Relaxed surfaces of VSbNi (F-43m)

Miller indices refer to the conventional cell with roughly a = 5.9 Å. A slab's termination, or an adsorbate's site, needn't be the most stable one. Unless it was free, the lattice is the bulk crystal's, which may come from another functional.

A (311) slab (6 Ni, 6 Sb and 6 V atoms, net moment 11.1 μB), relaxed in r2SCAN+rVV10 with the first 8 atoms held:
18
Lattice="4.1331 0 0 -2.0666 6.854 0 0 0 24.6937" pbc="T T F"
V 0 3.739 10.364
Ni 0 1.246 10.805
Sb 2.067 5.608 11.245
V 2.067 0.623 12.127
Ni 0 4.985 12.567
Sb 0 2.492 13.008
V 2.067 4.362 13.889
Ni 2.067 1.869 14.33
Ni 2.067 0.293 7.627
Sb 0 4.693 7.628
V 2.067 6.71 8.632
Ni 2.067 4.346 9.133
Sb 2.067 1.876 9.469
Sb 0 6.285 14.867
V 0 3.646 15.38
V 0 1.077 15.885
Ni 2.067 5.245 15.959
Sb 2.067 2.807 16.876

A (110) slab (5 Ni, 5 Sb and 5 V atoms, net moment 10 μB), relaxed in r2SCAN+rVV10:
15
Lattice="4.1331 0 0 0 5.8452 0 0 0 22.8263" pbc="T T F"
Sb 0 3.044 7.118
V 0 0.113 7.38
Ni 2.067 1.531 7.472
V 2.067 2.881 9.321
Ni 0 4.315 9.38
Sb 2.067 5.77 9.372
Ni 2.067 1.425 11.413
Sb 0 2.828 11.413
V 0 5.74 11.413
Ni 0 4.315 13.447
V 2.067 2.881 13.505
Sb 2.067 5.77 13.454
V 0 0.113 15.447
Ni 2.067 1.531 15.354
Sb 0 3.044 15.708

A (111) slab (4 Ni, 4 Sb and 4 V atoms, net moment 7.7 μB), relaxed in r2SCAN+rVV10 with the first 6 atoms held:
12
Lattice="4.1331 0 0 -2.0666 3.5794 0 0 0 26.3714" pbc="T T F"
Sb 2.067 1.193 10.655
Ni 0 0 11.498
V 0 2.386 12.342
Sb 0 0 14.029
Ni 0 2.386 14.873
V 2.067 1.193 15.717
Sb 0 2.386 7.299
Ni 2.067 1.193 8.189
V 0 0 8.919
Sb 0 2.386 17.416
Ni 2.067 1.193 18.172
V 0 0 18.979

A (331) slab (8 Ni, 8 Sb and 8 V atoms, net moment 15.8 μB), relaxed in r2SCAN+rVV10 with the first 10 atoms held:
24
Lattice="4.1331 0 0 2.0666 9.008 0 0 0 24.6173" pbc="T T F"
Ni 2.067 8.06 10.297
V 4.133 6.637 10.632
Sb 4.133 3.793 11.303
Ni 2.067 2.371 11.638
V 4.133 0.948 11.973
Sb 2.067 7.112 12.644
Ni 4.133 5.689 12.979
V 2.067 4.267 13.314
Sb 2.067 1.422 13.985
Ni 0 0 14.32
Sb 4.133 2.918 7.216
Ni 2.067 1.551 7.85
V 4.133 0.155 8.031
Sb 2.067 6.293 8.482
Ni 4.133 4.799 9.002
V 2.067 3.471 9.243
Sb 2.067 0.454 10.018
V 4.133 7.633 14.669
Sb 4.133 4.75 15.334
Ni 2.067 3.361 15.611
V 4.133 1.921 15.977
Ni 4.133 6.807 16.783
Sb 2.067 8.317 16.829
V 2.067 5.515 17.033
